Relaxed structures: Fd-3m Si(100) on I-42d SiO2(100)

8 cells of Si(100) on 3 of SiO2(100), with [011] along [001]; the film is strained by −4.6% and −5.0% in the plane and +4.1% along its normal. The learned potential PET-MAD placed the film on the substrate, for up to three pairs of terminations. DFT then relaxed up to 6 Å on each side of the interface, with the rest of the substrate held and the rest of the film rigid, and the same atoms of each slab alone.

The interface (H16O96Si184), relaxed in r2SCAN+rVV10:
296
Lattice="0 7.2981 0 -14.6569 0 0 0 0 57.6" pbc="T T F"
O -10.569 0.757 6.603
O -5.684 0.757 6.603
O -0.798 0.757 6.603
O -13.589 2.741 7.278
O -8.704 2.741 7.278
O -3.818 2.741 7.278
Si -9.939 1.635 7.662
Si -5.054 1.635 7.662
Si -0.168 1.635 7.662
Si -12.487 3.279 8.241
Si -7.601 3.279 8.241
Si -2.716 3.279 8.241
O -11.031 2.753 8.39
O -6.146 2.753 8.39
O -1.26 2.753 8.39
O -14.115 1.015 9.039
O -9.229 1.015 9.039
O -4.343 1.015 9.039
O -12.794 4.591 9.061
O -7.909 4.591 9.061
O -3.023 4.591 9.061
O -10.913 6.358 9.718
O -6.028 6.358 9.718
O -1.142 6.358 9.718
Si -14.616 0.046 10.225
Si -9.73 0.046 10.225
Si -4.845 0.046 10.225
Si -12.168 5.525 10.27
Si -7.282 5.525 10.27
Si -2.396 5.525 10.27
O -13.365 6.47 10.761
O -8.48 6.47 10.761
O -3.594 6.47 10.761
O -10.299 0.913 11.466
O -5.414 0.913 11.466
O -0.528 0.913 11.466
O -11.689 4.554 11.459
O -6.803 4.554 11.459
O -1.917 4.554 11.459
O -13.435 2.737 12.165
O -8.55 2.737 12.165
O -3.664 2.737 12.165
Si -9.771 1.825 12.692
Si -4.886 1.825 12.692
Si 0 1.825 12.692
Si -12.214 3.649 12.692
Si -7.329 3.649 12.692
Si -2.443 3.649 12.692
O -10.993 2.737 13.219
O -6.107 2.737 13.219
O -1.221 2.737 13.219
O -14.13 0.912 13.913
O -9.244 0.912 13.913
O -4.359 0.912 13.913
O -12.741 4.561 13.913
O -7.856 4.561 13.913
O -2.97 4.561 13.913
O -10.993 6.386 14.607
O -6.107 6.386 14.607
O -1.221 6.386 14.607
Si -9.771 0 15.135
Si -4.886 0 15.135
Si 0 0 15.135
Si -12.214 5.474 15.135
Si -7.329 5.474 15.135
Si -2.443 5.474 15.135
O -13.435 6.386 15.662
O -8.55 6.386 15.662
O -3.664 6.386 15.662
O -10.299 0.912 16.356
O -5.413 0.912 16.356
O -0.527 0.912 16.356
O -11.687 4.561 16.356
O -6.801 4.561 16.356
O -1.916 4.561 16.356
O -13.435 2.737 17.05
O -8.55 2.737 17.05
O -3.664 2.737 17.05
Si -9.771 1.825 17.577
Si -4.886 1.825 17.577
Si 0 1.825 17.577
Si -12.214 3.649 17.577
Si -7.329 3.649 17.577
Si -2.443 3.649 17.577
O -10.993 2.737 18.105
O -6.107 2.737 18.105
O -1.221 2.737 18.105
O -14.13 0.912 18.799
O -9.244 0.912 18.799
O -4.359 0.912 18.799
O -12.741 4.561 18.799
O -7.856 4.561 18.799
O -2.97 4.561 18.799
O -10.993 6.386 19.493
O -6.107 6.386 19.493
O -1.221 6.386 19.493
Si -9.771 0 20.02
Si -4.886 0 20.02
Si 0 0 20.02
Si -12.214 5.474 20.02
Si -7.329 5.474 20.02
Si -2.443 5.474 20.02
O -13.429 6.386 20.548
O -8.558 6.367 20.55
O -3.656 6.393 20.551
O -11.658 4.531 21.191
O -6.758 4.482 21.152
O -1.96 4.456 21.179
O -0.54 0.833 21.287
O -5.431 0.881 21.273
O -10.18 0.95 21.28
O -13.467 2.683 21.776
O -3.661 2.578 22.087
O -8.611 2.915 22.182
Si -12.3 3.629 22.355
Si -2.434 3.56 22.436
Si -14.63 1.789 22.454
Si -9.815 1.907 22.54
Si -7.28 3.78 22.504
Si -4.96 1.739 22.569
O -11.124 2.74 22.979
O -1.184 2.701 22.979
O -6.133 2.766 23.036
O -12.941 4.589 23.482
O -7.602 5.032 23.488
O -2.877 4.545 23.616
O -14.025 1.004 23.739
O -4.612 0.74 23.798
O -9.424 1.086 23.88
O -11.144 6.434 24.155
O -1.21 6.549 24.207
Si -12.303 5.433 24.695
Si -2.214 5.408 24.793
Si -14.651 0.06 24.922
Si -10.095 0.083 24.966
Si -7.517 5.589 25.002
O -6.154 6.441 25.239
Si -4.714 7.244 25.227
O -3.474 6.202 25.421
O -13.482 6.301 25.379
O -8.798 6.506 25.459
O -11.585 4.417 25.715
O -1.262 4.493 25.744
O -7.621 4.226 25.857
Si -11.283 1.139 26.899
Si -0.523 1.185 26.943
Si -4.319 3.639 26.873
Si -4.267 1.257 27.117
Si -11.58 3.564 27.119
Si -0.834 3.62 27.093
Si -7.81 3.683 27.382
Si -7.778 1.345 27.737
Si -13.274 0.604 28.213
Si -2.365 0.528 28.286
Si -13.514 4.096 28.315
Si -5.88 0.44 28.523
Si -2.625 3.97 28.493
Si -5.891 4.056 28.543
Si -9.785 4.176 28.46
Si -9.751 0.628 28.578
Si -2.398 5.943 29.703
Si -13.395 6.014 29.654
Si -13.407 2.315 29.812
Si -2.39 2.204 29.914
Si -6.028 5.908 29.895
Si -9.759 6.008 29.855
Si -6.1 2.282 29.976
Si -9.761 2.439 29.994
Si -11.627 5.967 31.214
Si -7.903 5.963 31.246
Si -4.163 5.974 31.245
Si -0.564 5.973 31.166
Si -11.638 2.328 31.292
Si -7.922 2.315 31.333
Si -4.213 2.279 31.302
Si -0.552 2.294 31.273
Si -11.569 0.487 32.675
Si -7.905 0.487 32.675
Si -4.241 0.487 32.675
Si -0.577 0.487 32.675
Si -11.569 4.136 32.675
Si -7.905 4.136 32.675
Si -4.241 4.136 32.675
Si -0.577 4.136 32.675
Si -13.402 0.487 34.085
Si -9.737 0.487 34.085
Si -6.073 0.487 34.085
Si -2.409 0.487 34.085
Si -13.402 4.136 34.085
Si -9.737 4.136 34.085
Si -6.073 4.136 34.085
Si -2.409 4.136 34.085
Si -13.402 2.311 35.502
Si -9.737 2.311 35.502
Si -6.073 2.311 35.502
Si -2.409 2.311 35.502
Si -13.402 5.96 35.502
Si -9.737 5.96 35.502
Si -6.073 5.96 35.502
Si -2.409 5.96 35.502
Si -11.57 2.311 36.913
Si -7.905 2.311 36.913
Si -4.241 2.311 36.913
Si -0.577 2.311 36.913
Si -11.57 5.96 36.913
Si -7.905 5.96 36.913
Si -4.241 5.96 36.913
Si -0.577 5.96 36.913
Si -11.569 0.487 38.33
Si -7.905 0.487 38.33
Si -4.241 0.487 38.33
Si -0.577 0.487 38.33
Si -11.569 4.136 38.33
Si -7.905 4.136 38.33
Si -4.241 4.136 38.33
Si -0.577 4.136 38.33
Si -13.402 0.487 39.74
Si -9.737 0.487 39.74
Si -6.073 0.487 39.74
Si -2.409 0.487 39.74
Si -13.402 4.136 39.74
Si -9.737 4.136 39.74
Si -6.073 4.136 39.74
Si -2.409 4.136 39.74
Si -13.402 2.311 41.158
Si -9.737 2.311 41.158
Si -6.073 2.311 41.158
Si -2.409 2.311 41.158
Si -13.402 5.96 41.158
Si -9.737 5.96 41.158
Si -6.073 5.96 41.158
Si -2.409 5.96 41.158
Si -11.57 2.311 42.568
Si -7.905 2.311 42.568
Si -4.241 2.311 42.568
Si -0.577 2.311 42.568
Si -11.57 5.96 42.568
Si -7.905 5.96 42.568
Si -4.241 5.96 42.568
Si -0.577 5.96 42.568
Si -11.569 0.487 43.985
Si -7.905 0.487 43.985
Si -4.241 0.487 43.985
Si -0.577 0.487 43.985
Si -11.569 4.136 43.985
Si -7.905 4.136 43.985
Si -4.241 4.136 43.985
Si -0.577 4.136 43.985
Si -13.401 0.489 45.391
Si -9.737 0.489 45.391
Si -6.072 0.489 45.391
Si -2.408 0.489 45.391
Si -13.401 4.138 45.391
Si -9.737 4.138 45.391
Si -6.072 4.138 45.391
Si -2.408 4.138 45.391
Si -13.365 2.315 46.803
Si -9.701 2.315 46.803
Si -6.037 2.315 46.803
Si -2.373 2.315 46.803
Si -13.365 5.964 46.803
Si -9.701 5.964 46.803
Si -6.037 5.964 46.803
Si -2.373 5.964 46.803
Si -11.531 2.319 48.206
Si -7.867 2.319 48.206
Si -4.202 2.319 48.206
Si -0.538 2.319 48.206
Si -11.531 5.968 48.206
Si -7.867 5.968 48.206
Si -4.202 5.968 48.206
Si -0.538 5.968 48.206
Si -11.868 0.495 49.558
Si -8.204 0.495 49.558
Si -4.54 0.495 49.558
Si -0.876 0.495 49.558
Si -11.868 4.144 49.558
Si -8.204 4.144 49.558
Si -4.54 4.144 49.558
Si -0.876 4.144 49.558
H -13.346 0.501 49.722
H -9.682 0.501 49.722
H -6.018 0.501 49.722
H -2.353 0.501 49.722
H -13.346 4.15 49.722
H -9.682 4.15 49.722
H -6.018 4.15 49.722
H -2.353 4.15 49.722
H -11.392 0.495 50.962
H -7.728 0.495 50.962
H -4.064 0.495 50.962
H -0.4 0.495 50.962
H -11.392 4.144 50.962
H -7.728 4.144 50.962
H -4.064 4.144 50.962
H -0.4 4.144 50.962

The strained slab of Fd-3m Si(100) alone (H16Si136), relaxed in r2SCAN+rVV10:
152
Lattice="0 7.2981 0 -14.6569 0 0 0 0 38.4" pbc="T T F"
Si -0.556 0.073 7.122
Si -7.887 4.447 7.198
Si -11.515 4.542 7.151
Si -4.259 4.542 7.151
Si -0.558 5.178 7.951
Si -7.885 6.614 7.969
Si -11.588 6.723 7.95
Si -4.182 6.723 7.952
Si -13.496 0.469 8.683
Si -2.274 0.47 8.682
Si -13.263 4.241 8.707
Si -2.51 4.243 8.708
Si -9.727 4.255 8.681
Si -6.046 4.255 8.681
Si -9.715 0.473 8.755
Si -6.056 0.472 8.755
Si -13.379 2.351 10.071
Si -9.717 2.389 10.089
Si -6.055 2.389 10.088
Si -2.393 2.351 10.071
Si -13.381 6.012 10.248
Si -2.393 6.013 10.249
Si -9.722 5.947 10.269
Si -6.052 5.947 10.269
Si -11.554 2.359 11.532
Si -7.886 2.365 11.536
Si -4.218 2.359 11.532
Si -0.558 2.372 11.524
Si -11.555 6.018 11.639
Si -7.887 6.017 11.639
Si -4.218 6.018 11.639
Si -0.558 6.02 11.63
Si -11.55 0.543 13
Si -7.886 0.543 13
Si -4.222 0.543 13
Si -0.557 0.543 13
Si -11.55 4.192 13
Si -7.886 4.192 13
Si -4.222 4.192 13
Si -0.557 4.192 13
Si -13.382 0.543 14.41
Si -9.718 0.543 14.41
Si -6.054 0.543 14.41
Si -2.39 0.543 14.41
Si -13.382 4.192 14.41
Si -9.718 4.192 14.41
Si -6.054 4.192 14.41
Si -2.39 4.192 14.41
Si -13.382 2.368 15.828
Si -9.718 2.368 15.828
Si -6.054 2.368 15.828
Si -2.389 2.368 15.828
Si -13.382 6.017 15.828
Si -9.718 6.017 15.828
Si -6.054 6.017 15.828
Si -2.389 6.017 15.828
Si -11.55 2.368 17.238
Si -7.886 2.368 17.238
Si -4.222 2.368 17.238
Si -0.558 2.368 17.238
Si -11.55 6.017 17.238
Si -7.886 6.017 17.238
Si -4.222 6.017 17.238
Si -0.558 6.017 17.238
Si -11.55 0.543 18.655
Si -7.886 0.543 18.655
Si -4.222 0.543 18.655
Si -0.557 0.543 18.655
Si -11.55 4.192 18.655
Si -7.886 4.192 18.655
Si -4.222 4.192 18.655
Si -0.557 4.192 18.655
Si -13.382 0.543 20.066
Si -9.718 0.543 20.066
Si -6.054 0.543 20.066
Si -2.39 0.543 20.066
Si -13.382 4.192 20.066
Si -9.718 4.192 20.066
Si -6.054 4.192 20.066
Si -2.39 4.192 20.066
Si -13.382 2.368 21.483
Si -9.718 2.368 21.483
Si -6.054 2.368 21.483
Si -2.389 2.368 21.483
Si -13.382 6.017 21.483
Si -9.718 6.017 21.483
Si -6.054 6.017 21.483
Si -2.389 6.017 21.483
Si -11.55 2.368 22.893
Si -7.886 2.368 22.893
Si -4.222 2.368 22.893
Si -0.558 2.368 22.893
Si -11.55 6.017 22.893
Si -7.886 6.017 22.893
Si -4.222 6.017 22.893
Si -0.558 6.017 22.893
Si -11.55 0.543 24.311
Si -7.886 0.543 24.311
Si -4.222 0.543 24.311
Si -0.557 0.543 24.311
Si -11.55 4.192 24.311
Si -7.886 4.192 24.311
Si -4.222 4.192 24.311
Si -0.557 4.192 24.311
Si -13.382 0.546 25.716
Si -9.717 0.546 25.716
Si -6.053 0.546 25.716
Si -2.389 0.546 25.716
Si -13.382 4.195 25.716
Si -9.717 4.195 25.716
Si -6.053 4.195 25.716
Si -2.389 4.195 25.716
Si -13.346 2.371 27.128
Si -9.682 2.371 27.128
Si -6.018 2.371 27.128
Si -2.353 2.371 27.128
Si -13.346 6.02 27.128
Si -9.682 6.02 27.128
Si -6.018 6.02 27.128
Si -2.353 6.02 27.128
Si -11.511 2.376 28.531
Si -7.847 2.376 28.531
Si -4.183 2.376 28.531
Si -0.519 2.376 28.531
Si -11.511 6.025 28.531
Si -7.847 6.025 28.531
Si -4.183 6.025 28.531
Si -0.519 6.025 28.531
Si -11.849 0.551 29.883
Si -8.185 0.551 29.883
Si -4.521 0.551 29.883
Si -0.856 0.551 29.883
Si -11.849 4.2 29.883
Si -8.185 4.2 29.883
Si -4.521 4.2 29.883
Si -0.856 4.2 29.883
H -13.327 0.557 30.048
H -9.662 0.557 30.048
H -5.998 0.557 30.048
H -2.334 0.557 30.048
H -13.327 4.207 30.048
H -9.662 4.207 30.048
H -5.998 4.207 30.048
H -2.334 4.207 30.048
H -11.373 0.552 31.288
H -7.709 0.552 31.288
H -4.045 0.552 31.288
H -0.38 0.552 31.288
H -11.373 4.201 31.288
H -7.709 4.201 31.288
H -4.045 4.201 31.288
H -0.38 4.201 31.288
